Relaxed surfaces of YMoO3 (Pnma)

Miller indices refer to the conventional cell with roughly a = 5.9 Å, b = 8.1 Å, c = 5.5 Å. A slab's termination, or an adsorbate's site, needn't be the most stable one. Unless it was free, the lattice is the bulk crystal's, which may come from another functional.

A (121) slab with OH added as an adsorbate (1 H, 12 Mo, 37 O and 12 Y atoms, net moment 1 μB), relaxed in r2SCAN with the first 35 atoms held:
62
Lattice="7.9226 0 0 -0.6189 11.0738 0 0 0 23.1993" pbc="T T F"
O 6.984 9.426 6.475
O 3.971 1.897 6.723
O -0.018 3.459 6.707
O 4.181 7.269 6.775
O 2.057 5.389 7.018
Y 5.964 2.808 7.448
Y 2.081 2.891 7.364
Mo -0.268 10.844 7.532
Mo 4.28 0.066 7.592
Mo 0.152 5.315 7.57
O 6.318 0.619 7.71
Mo 3.956 5.538 7.731
Y 2.275 8.094 7.74
O 1.748 10.253 7.666
Y 5.99 8.056 7.763
O 5.975 5.284 8.021
O 0.242 7.335 8.378
O 4.293 9.343 8.632
O 1.126 1.475 8.773
O 3.432 3.812 8.878
O 3.079 6.603 9.239
O 0.499 4.456 9.355
O -0.509 9.962 9.361
O 4.044 0.712 9.481
O 6.248 2.688 9.644
Y 6.218 0.17 10.037
O 5.937 7.469 10.192
Y 1.444 11.071 10.247
Mo 0.309 2.623 10.35
Mo 4.271 2.623 10.35
Mo 0 8.16 10.35
Mo 3.961 8.16 10.35
Y 6.479 5.25 10.452
O 1.985 8.852 10.507
Y 2.324 5.077 10.662
O 2.294 2.55 11.045
O 4.498 4.54 11.221
O 0.12 0.781 11.329
O 0.534 6.366 11.386
O 4.835 9.729 11.457
O 5.084 1.473 11.864
O 7.449 3.789 11.93
O 3.622 6.974 12.056
O -0.265 8.966 12.307
O 1.951 10.984 12.647
Y 5.631 8.217 12.94
Y 1.934 8.294 12.876
O 2.19 4.599 12.991
O 6.153 6.055 13.019
Mo 3.982 10.795 12.984
Mo 4.22 5.171 13.11
Mo -0.149 10.986 13.11
Y 2.615 2.412 13.235
Mo 0.206 5.416 13.226
Y 6.514 2.389 13.44
O 5.877 10.953 13.697
O 3.744 9.047 13.913
O 0.7 1.72 13.969
O 4.541 3.377 14.004
O 0.939 6.859 14.118
O 7.367 4.215 14.66
H 6.616 4.664 15.072

A (121) slab with OH added as an adsorbate (1 H, 12 Mo, 37 O and 12 Y atoms, net moment 1 μB), relaxed in r2SCAN with the first 35 atoms held:
62
Lattice="7.9226 0 0 -0.6189 11.0738 0 0 0 23.1993" pbc="T T F"
O 6.984 9.426 6.475
O 3.971 1.897 6.723
O -0.018 3.459 6.707
O 4.181 7.269 6.775
O 2.057 5.389 7.018
Y 5.964 2.808 7.448
Y 2.081 2.891 7.364
Mo -0.268 10.844 7.532
Mo 4.28 0.066 7.592
Mo 0.152 5.315 7.57
O 6.318 0.619 7.71
Mo 3.956 5.538 7.731
Y 2.275 8.094 7.74
O 1.748 10.253 7.666
Y 5.99 8.056 7.763
O 5.975 5.284 8.021
O 0.242 7.335 8.378
O 4.293 9.343 8.632
O 1.126 1.475 8.773
O 3.432 3.812 8.878
O 3.079 6.603 9.239
O 0.499 4.456 9.355
O -0.509 9.962 9.361
O 4.044 0.712 9.481
O 6.248 2.688 9.644
Y 6.218 0.17 10.037
O 5.937 7.469 10.192
Y 1.444 11.071 10.247
Mo 0.309 2.623 10.35
Mo 4.271 2.623 10.35
Mo 0 8.16 10.35
Mo 3.961 8.16 10.35
Y 6.479 5.25 10.452
O 1.985 8.852 10.507
Y 2.324 5.077 10.662
O 2.289 2.573 11.054
O 4.482 4.52 11.238
O 0.572 6.381 11.343
O 0.103 0.805 11.358
O 4.826 9.704 11.493
O 5.124 1.435 11.817
O 7.462 3.773 11.921
O 3.654 6.969 12.069
O -0.295 8.942 12.356
O 1.924 11.052 12.617
O 6.231 6.047 12.799
Y 1.874 8.251 12.888
O 2.276 4.646 13.022
Mo 3.938 10.796 12.97
Y 5.559 8.176 13.104
Mo -0.177 10.959 13.112
Y 2.568 2.441 13.229
Mo 4.34 5.246 13.158
Mo 0.303 5.475 13.155
Y 6.516 2.334 13.294
O 5.854 10.889 13.7
O 4.624 3.459 13.861
O 3.599 9.129 13.928
O 0.651 1.773 13.965
O 0.966 6.877 14.237
O 4.512 6.562 14.649
H 3.701 6.894 15.056

A (121) slab (12 Mo, 36 O and 12 Y atoms), relaxed in HSE06+D4 with the first 35 atoms held:
60
Lattice="7.9226 0 0 -0.6189 11.0738 0 0 0 23.1993" pbc="T T F"
O 6.984 9.426 6.475
O 3.971 1.897 6.723
O -0.018 3.459 6.707
O 4.181 7.269 6.775
O 2.057 5.389 7.018
Y 5.964 2.808 7.448
Y 2.081 2.891 7.364
Mo -0.268 10.844 7.532
Mo 4.28 0.066 7.592
Mo 0.152 5.315 7.57
O 6.318 0.619 7.71
Mo 3.956 5.538 7.731
Y 2.275 8.094 7.74
O 1.748 10.253 7.666
Y 5.99 8.056 7.763
O 5.975 5.284 8.021
O 0.242 7.335 8.378
O 4.293 9.343 8.632
O 1.126 1.475 8.773
O 3.432 3.812 8.878
O 3.079 6.603 9.239
O 0.499 4.456 9.355
O -0.509 9.962 9.361
O 4.044 0.712 9.481
O 6.248 2.688 9.644
Y 6.218 0.17 10.037
O 5.937 7.469 10.192
Y 1.444 11.071 10.247
Mo 0.309 2.623 10.35
Mo 4.271 2.623 10.35
Mo 0 8.16 10.35
Mo 3.961 8.16 10.35
Y 6.479 5.25 10.452
O 1.985 8.852 10.507
Y 2.324 5.077 10.662
O 2.291 2.582 11.043
O 4.501 4.525 11.201
O 0.119 0.798 11.318
O 0.508 6.359 11.316
O 4.858 9.707 11.434
O 5.113 1.424 11.793
O 7.417 3.778 11.911
O 3.63 6.96 12.043
O -0.231 9 12.313
O 2.572 0.008 12.646
Y 1.944 8.244 12.909
Y 5.656 8.221 12.913
Mo 3.971 10.772 12.905
O 2.222 4.64 12.959
O 6.162 6.069 13.013
Mo 4.26 5.18 13.068
Mo 0.264 5.487 13.133
Mo -0.154 11.019 13.09
Y 2.549 2.468 13.215
Y 6.449 2.347 13.282
O 5.857 10.97 13.634
O 0.623 1.804 13.942
O 4.558 3.322 13.915
O 3.757 9.025 13.858
O 0.942 6.904 14.188

A (121) slab with OH added as an adsorbate (1 H, 12 Mo, 37 O and 12 Y atoms, net moment 1 μB), relaxed in HSE06+D4 with the first 35 atoms held:
62
Lattice="7.9226 0 0 -0.6189 11.0738 0 0 0 23.1993" pbc="T T F"
O 6.984 9.426 6.475
O 3.971 1.897 6.723
O -0.018 3.459 6.707
O 4.181 7.269 6.775
O 2.057 5.389 7.018
Y 5.964 2.808 7.448
Y 2.081 2.891 7.364
Mo -0.268 10.844 7.532
Mo 4.28 0.066 7.592
Mo 0.152 5.315 7.57
O 6.318 0.619 7.71
Mo 3.956 5.538 7.731
Y 2.275 8.094 7.74
O 1.748 10.253 7.666
Y 5.99 8.056 7.763
O 5.975 5.284 8.021
O 0.242 7.335 8.378
O 4.293 9.343 8.632
O 1.126 1.475 8.773
O 3.432 3.812 8.878
O 3.079 6.603 9.239
O 0.499 4.456 9.355
O -0.509 9.962 9.361
O 4.044 0.712 9.481
O 6.248 2.688 9.644
Y 6.218 0.17 10.037
O 5.937 7.469 10.192
Y 1.444 11.071 10.247
Mo 0.309 2.623 10.35
Mo 4.271 2.623 10.35
Mo 0 8.16 10.35
Mo 3.961 8.16 10.35
Y 6.479 5.25 10.452
O 1.985 8.852 10.507
Y 2.324 5.077 10.662
O 2.291 2.569 11.033
O 4.501 4.534 11.201
O 0.12 0.787 11.299
O 0.528 6.364 11.367
O 4.841 9.721 11.431
O 5.094 1.47 11.843
O 7.454 3.802 11.909
O 3.621 6.963 12.035
O -0.255 8.97 12.303
O 1.956 11.01 12.609
Y 1.947 8.281 12.845
Y 5.634 8.213 12.893
Mo 3.991 10.788 12.928
O 2.188 4.611 12.957
O 6.148 6.059 12.995
Mo 4.224 5.168 13.072
Mo -0.151 10.994 13.067
Y 2.589 2.44 13.199
Mo 0.199 5.425 13.196
Y 6.514 2.393 13.39
O 5.872 10.987 13.657
O 0.692 1.731 13.912
O 4.529 3.357 13.949
O 3.756 9.024 13.852
O 0.941 6.856 14.073
O 7.372 4.219 14.614
H 6.642 4.656 15.064
